Relaxed structures from a DFT study of SiH2N(CH3)2 adsorbed on Si-terminated Mo3Si(110)

They can include metastable forms and reference structures, such as a clean host or a free molecule. Learned potentials proposed many of the starting structures, and made any amorphous part.

A slab (C2H8Mo48NSi25), relaxed in rev-vdW-DF2 with the first 32 atoms held:
84
Lattice="11.9807 0 0 -3.9936 11.2955 0 0 0 25" pbc="T T F"
Si 5.99 0 6
Si 9.984 1.412 6
Si 1.997 2.824 6
Si 5.99 4.236 6
Si -1.997 5.648 6
Si 1.997 7.06 6
Si 5.99 8.472 6
Si -1.997 9.884 6
Mo 0.499 0.706 6.865
Mo 3.494 0.706 6.865
Mo -0.499 3.53 6.865
Mo 8.486 3.53 6.865
Mo 4.493 6.354 6.865
Mo 7.488 6.354 6.865
Mo 0.499 9.178 6.865
Mo 3.494 9.178 6.865
Mo 7.987 0.706 7.729
Mo 5.99 2.118 7.729
Mo 3.994 3.53 7.729
Mo 1.997 4.942 7.729
Mo 0 6.354 7.729
Mo -1.997 7.766 7.729
Mo 7.987 9.178 7.729
Mo 5.99 10.589 7.729
Mo 1.498 2.118 8.594
Mo 10.483 2.118 8.594
Mo 6.489 4.942 8.594
Mo 9.485 4.942 8.594
Mo 2.496 7.766 8.594
Mo 5.491 7.766 8.594
Mo -1.498 10.589 8.594
Mo 1.498 10.589 8.594
Si 0.006 0.009 9.43
Si 3.98 1.402 9.435
Si 7.994 2.844 9.443
Si -0.004 4.223 9.436
Si 3.997 5.65 9.446
Si 7.983 7.042 9.441
Si 0.011 8.477 9.437
Si 3.988 9.873 9.428
Mo 9.425 0.621 10.316
Mo 6.554 0.796 10.312
Mo 5.413 3.474 10.315
Mo 2.539 3.62 10.318
Mo 1.473 6.266 10.314
Mo -1.421 6.423 10.32
Mo -2.556 9.088 10.318
Mo 6.553 9.261 10.321
Mo 2.007 9.194 11.144
Mo 1.986 0.685 11.155
Mo -0.007 2.109 11.159
Mo 9.982 3.532 11.168
Mo 7.986 4.946 11.17
Mo 5.994 6.362 11.174
Mo 4.006 7.771 11.154
Mo 0.001 10.584 11.15
Mo 4.432 2.026 12.049
Mo 7.516 2.19 12.111
Mo 8.451 7.694 12.119
Mo -0.445 7.845 12.091
Mo 4.447 10.527 12.107
Mo 7.53 10.65 12.107
Mo 0.445 4.814 12.152
Mo 3.52 5.022 12.25
Si 6.033 0.067 12.679
Si 9.92 1.344 12.684
Si 2.014 2.751 12.727
Si 5.921 4.167 12.701
Si -1.935 5.708 12.711
Si 1.942 7.059 12.667
Si 6.037 8.534 12.694
Si -2.043 9.808 12.692
H 3.449 4.917 14.092
Si 1.773 4.819 14.25
H -0.216 2.837 14.729
N 1.899 2.948 14.676
H 3.995 2.82 14.968
H 0.625 1.323 15.181
C 0.647 2.421 15.267
H 3.079 1.35 15.427
C 3.069 2.453 15.432
H 1.733 5.48 15.598
H 0.587 2.705 16.33
H 3.021 2.809 16.474

A slab (C2H8Mo48NSi25), relaxed in rev-vdW-DF2 with the first 32 atoms held:
84
Lattice="11.9807 0 0 -3.9936 11.2955 0 0 0 25" pbc="T T F"
Si 5.99 0 6
Si 9.984 1.412 6
Si 1.997 2.824 6
Si 5.99 4.236 6
Si -1.997 5.648 6
Si 1.997 7.06 6
Si 5.99 8.472 6
Si -1.997 9.884 6
Mo 0.499 0.706 6.865
Mo 3.494 0.706 6.865
Mo -0.499 3.53 6.865
Mo 8.486 3.53 6.865
Mo 4.493 6.354 6.865
Mo 7.488 6.354 6.865
Mo 0.499 9.178 6.865
Mo 3.494 9.178 6.865
Mo 7.987 0.706 7.729
Mo 5.99 2.118 7.729
Mo 3.994 3.53 7.729
Mo 1.997 4.942 7.729
Mo 0 6.354 7.729
Mo -1.997 7.766 7.729
Mo 7.987 9.178 7.729
Mo 5.99 10.589 7.729
Mo 1.498 2.118 8.594
Mo 10.483 2.118 8.594
Mo 6.489 4.942 8.594
Mo 9.485 4.942 8.594
Mo 2.496 7.766 8.594
Mo 5.491 7.766 8.594
Mo -1.498 10.589 8.594
Mo 1.498 10.589 8.594
Si -0.001 0.013 9.438
Si 3.994 1.399 9.438
Si 7.991 2.822 9.433
Si -0.007 4.229 9.427
Si 4.009 5.654 9.437
Si 7.971 7.053 9.437
Si 0.007 8.479 9.427
Si 3.99 9.886 9.434
Mo 9.413 0.647 10.335
Mo 6.562 0.765 10.335
Mo 5.465 3.428 10.322
Mo 2.561 3.618 10.315
Mo 1.438 6.265 10.318
Mo -1.438 6.443 10.318
Mo -2.561 9.089 10.315
Mo 6.516 9.279 10.322
Mo 1.997 0.706 11.149
Mo 0.02 2.143 11.144
Mo -0.02 10.565 11.144
Mo 9.991 3.547 11.153
Mo 7.996 4.958 11.159
Mo 5.99 6.354 11.164
Mo 3.985 7.75 11.16
Mo 1.99 9.161 11.153
Mo 4.42 2.033 12.076
Mo 0.454 4.876 12.104
Mo 3.545 4.998 12.114
Mo 8.436 7.71 12.114
Mo -0.454 7.832 12.104
Mo 7.561 10.675 12.076
Mo 7.595 2.259 12.23
Mo 4.385 10.448 12.23
Si 5.953 0.058 12.686
Si 10.022 1.355 12.687
Si 2.046 2.89 12.689
Si 5.937 4.178 12.694
Si -1.952 5.719 12.69
Si 1.952 6.989 12.69
Si 6.044 8.53 12.694
Si -2.046 9.818 12.689
H 7.435 2.352 14.02
H 4.548 10.356 14.021
Si 7.99 0.707 14.114
N 7.987 0.708 15.818
H 7.913 2.815 15.976
H 4.065 9.896 15.979
C 7.927 1.924 16.617
C 4.061 10.788 16.619
H 7.018 1.934 17.244
H 4.977 10.776 17.236
H 8.806 1.99 17.282
H 3.189 10.726 17.293

A slab (C2H8Mo48NSi25), relaxed in rev-vdW-DF2 with the first 32 atoms held:
84
Lattice="11.9807 0 0 -3.9936 11.2955 0 0 0 25" pbc="T T F"
Si 5.99 0 6
Si 9.984 1.412 6
Si 1.997 2.824 6
Si 5.99 4.236 6
Si -1.997 5.648 6
Si 1.997 7.06 6
Si 5.99 8.472 6
Si -1.997 9.884 6
Mo 0.499 0.706 6.865
Mo 3.494 0.706 6.865
Mo -0.499 3.53 6.865
Mo 8.486 3.53 6.865
Mo 4.493 6.354 6.865
Mo 7.488 6.354 6.865
Mo 0.499 9.178 6.865
Mo 3.494 9.178 6.865
Mo 7.987 0.706 7.729
Mo 5.99 2.118 7.729
Mo 3.994 3.53 7.729
Mo 1.997 4.942 7.729
Mo 0 6.354 7.729
Mo -1.997 7.766 7.729
Mo 7.987 9.178 7.729
Mo 5.99 10.589 7.729
Mo 1.498 2.118 8.594
Mo 10.483 2.118 8.594
Mo 6.489 4.942 8.594
Mo 9.485 4.942 8.594
Mo 2.496 7.766 8.594
Mo 5.491 7.766 8.594
Mo -1.498 10.589 8.594
Mo 1.498 10.589 8.594
Si 0.008 0.009 9.444
Si 3.989 1.397 9.442
Si 7.995 2.839 9.439
Si -0.01 4.221 9.435
Si 4.003 5.661 9.441
Si 7.976 7.046 9.44
Si 0.009 8.483 9.433
Si 3.989 9.88 9.442
Mo 9.432 0.636 10.293
Mo 6.56 0.776 10.32
Mo 5.43 3.446 10.319
Mo 2.558 3.611 10.321
Mo 1.437 6.263 10.319
Mo -1.434 6.436 10.317
Mo -2.553 9.094 10.308
Mo 6.524 9.257 10.323
Mo 1.99 9.166 11.147
Mo 2.001 0.71 11.162
Mo 0.001 2.126 11.163
Mo 9.989 3.53 11.163
Mo 7.989 4.949 11.161
Mo 5.988 6.364 11.173
Mo 3.992 7.759 11.167
Mo 0 10.586 11.164
Mo 4.457 2.053 12.118
Mo 7.551 2.194 12.082
Mo 0.45 4.872 12.108
Mo 3.535 4.997 12.111
Mo 8.437 7.711 12.085
Mo -0.46 7.832 12.105
Mo 4.377 10.43 12.148
Mo 7.521 10.646 12.06
Si 6.045 0.061 12.7
Si 9.917 1.308 12.677
Si 2.045 2.884 12.693
Si 5.951 4.166 12.684
Si -1.958 5.717 12.688
Si 1.94 6.994 12.687
Si -2.052 9.823 12.681
Si 6.018 8.511 12.81
H 4.384 6.758 14.648
Si 4.308 9.757 14.584
N 5.688 8.426 14.735
H 6.06 6.376 15.142
H 3.147 8.946 15.092
C 5.241 7.108 15.239
H 7.182 9.878 15.154
H 7.698 8.183 15.389
C 6.86 8.89 15.514
H 4.693 10.667 15.719
H 4.943 7.195 16.296
H 6.589 8.966 16.578

A slab (C2H8Mo48NSi25), relaxed in rev-vdW-DF2 with the first 32 atoms held:
84
Lattice="11.9807 0 0 -3.9936 11.2955 0 0 0 25" pbc="T T F"
Si 5.99 0 6
Si 9.984 1.412 6
Si 1.997 2.824 6
Si 5.99 4.236 6
Si -1.997 5.648 6
Si 1.997 7.06 6
Si 5.99 8.472 6
Si -1.997 9.884 6
Mo 0.499 0.706 6.865
Mo 3.494 0.706 6.865
Mo -0.499 3.53 6.865
Mo 8.486 3.53 6.865
Mo 4.493 6.354 6.865
Mo 7.488 6.354 6.865
Mo 0.499 9.178 6.865
Mo 3.494 9.178 6.865
Mo 7.987 0.706 7.729
Mo 5.99 2.118 7.729
Mo 3.994 3.53 7.729
Mo 1.997 4.942 7.729
Mo 0 6.354 7.729
Mo -1.997 7.766 7.729
Mo 7.987 9.178 7.729
Mo 5.99 10.589 7.729
Mo 1.498 2.118 8.594
Mo 10.483 2.118 8.594
Mo 6.489 4.942 8.594
Mo 9.485 4.942 8.594
Mo 2.496 7.766 8.594
Mo 5.491 7.766 8.594
Mo -1.498 10.589 8.594
Mo 1.498 10.589 8.594
Si 3.976 1.397 9.443
Si 8.002 2.835 9.436
Si -0.007 4.224 9.432
Si 3.997 5.652 9.433
Si 7.986 7.05 9.441
Si 0.005 8.483 9.438
Si 3.98 9.869 9.436
Si 0.016 0.014 9.463
Mo 9.448 0.612 10.313
Mo 6.548 0.792 10.305
Mo 5.446 3.443 10.311
Mo 2.552 3.601 10.345
Mo 1.438 6.267 10.316
Mo -1.437 6.438 10.312
Mo -2.567 9.125 10.334
Mo 6.533 9.238 10.276
Mo -0.017 2.145 11.145
Mo 2.008 0.715 11.217
Mo 9.981 3.548 11.155
Mo 7.987 4.946 11.16
Mo 5.986 6.349 11.158
Mo 3.991 7.76 11.157
Mo 1.989 9.165 11.158
Mo 0.006 10.59 11.155
Mo 4.491 2.072 12.095
Mo 7.526 2.183 12.108
Mo 0.456 4.887 12.109
Mo 3.568 5.035 12.09
Mo 8.453 7.715 12.082
Mo -0.449 7.819 12.103
Mo 4.436 10.505 12.07
Mo 7.534 10.722 12.155
Si 6.056 0.058 12.666
Si 9.892 1.369 12.675
Si 2.064 2.917 12.74
Si 5.955 4.179 12.694
Si -1.951 5.718 12.688
Si 1.953 6.992 12.694
Si 6.057 8.551 12.665
Si -1.959 9.785 12.793
Si 0.928 0.74 13.698
H 7.567 10.861 13.934
H 3.822 0.534 14.334
N -1.963 10.717 14.545
H 0.553 1.594 14.873
C -0.669 11.191 15.076
H 8.422 9.471 15.208
H -0.01 10.336 15.298
C -2.643 9.927 15.604
H -1.967 9.128 15.948
H 3.155 0.476 15.998
H -2.894 10.58 16.454

A slab (C2H8Mo48NSi25), relaxed in rev-vdW-DF2 with the first 32 atoms held:
84
Lattice="11.9807 0 0 -3.9936 11.2955 0 0 0 25" pbc="T T F"
Si 5.99 0 6
Si 9.984 1.412 6
Si 1.997 2.824 6
Si 5.99 4.236 6
Si -1.997 5.648 6
Si 1.997 7.06 6
Si 5.99 8.472 6
Si -1.997 9.884 6
Mo 0.499 0.706 6.865
Mo 3.494 0.706 6.865
Mo -0.499 3.53 6.865
Mo 8.486 3.53 6.865
Mo 4.493 6.354 6.865
Mo 7.488 6.354 6.865
Mo 0.499 9.178 6.865
Mo 3.494 9.178 6.865
Mo 7.987 0.706 7.729
Mo 5.99 2.118 7.729
Mo 3.994 3.53 7.729
Mo 1.997 4.942 7.729
Mo 0 6.354 7.729
Mo -1.997 7.766 7.729
Mo 7.987 9.178 7.729
Mo 5.99 10.589 7.729
Mo 1.498 2.118 8.594
Mo 10.483 2.118 8.594
Mo 6.489 4.942 8.594
Mo 9.485 4.942 8.594
Mo 2.496 7.766 8.594
Mo 5.491 7.766 8.594
Mo -1.498 10.589 8.594
Mo 1.498 10.589 8.594
Si 0.005 0 9.421
Si 3.982 1.408 9.446
Si 7.986 2.836 9.434
Si 0.003 4.219 9.437
Si 3.997 5.645 9.436
Si 7.981 7.054 9.422
Si 0.015 8.482 9.44
Si 3.977 9.872 9.439
Mo 9.419 0.615 10.314
Mo 6.517 0.807 10.324
Mo 5.407 3.451 10.327
Mo 1.468 6.259 10.321
Mo -1.429 6.442 10.314
Mo -2.553 9.092 10.32
Mo 6.548 9.263 10.316
Mo 2.579 3.598 10.363
Mo 1.99 0.674 11.145
Mo -0.046 2.083 11.122
Mo 9.976 3.532 11.147
Mo 7.999 4.963 11.137
Mo 5.994 6.37 11.149
Mo 3.996 7.77 11.167
Mo 1.999 9.176 11.164
Mo 0 10.588 11.171
Mo 7.552 2.205 12.08
Mo 0.418 4.881 12.065
Mo 8.436 7.696 12.098
Mo -0.448 7.827 12.111
Mo 4.449 10.527 12.11
Mo 7.533 10.653 12.1
Mo 4.438 2.029 12.258
Mo 3.619 5.056 12.261
Si 1.877 2.806 12.637
Si 6.01 4.188 12.632
Si 6.056 0.062 12.69
Si 9.929 1.345 12.688
Si -1.957 5.717 12.687
Si 1.945 6.995 12.697
Si 6.036 8.538 12.688
Si -2.043 9.807 12.693
H 3.803 5.059 14.117
Si 3.115 3.596 14.37
H 2.755 0.775 14.63
N 4.3 2.248 14.632
H 5.95 3.505 15.121
H 4.343 0.21 15.208
C 3.637 1.056 15.221
H 6.219 1.769 15.4
C 5.474 2.577 15.467
H 2.54 3.94 15.716
H 3.332 1.255 16.264
H 5.165 2.701 16.521
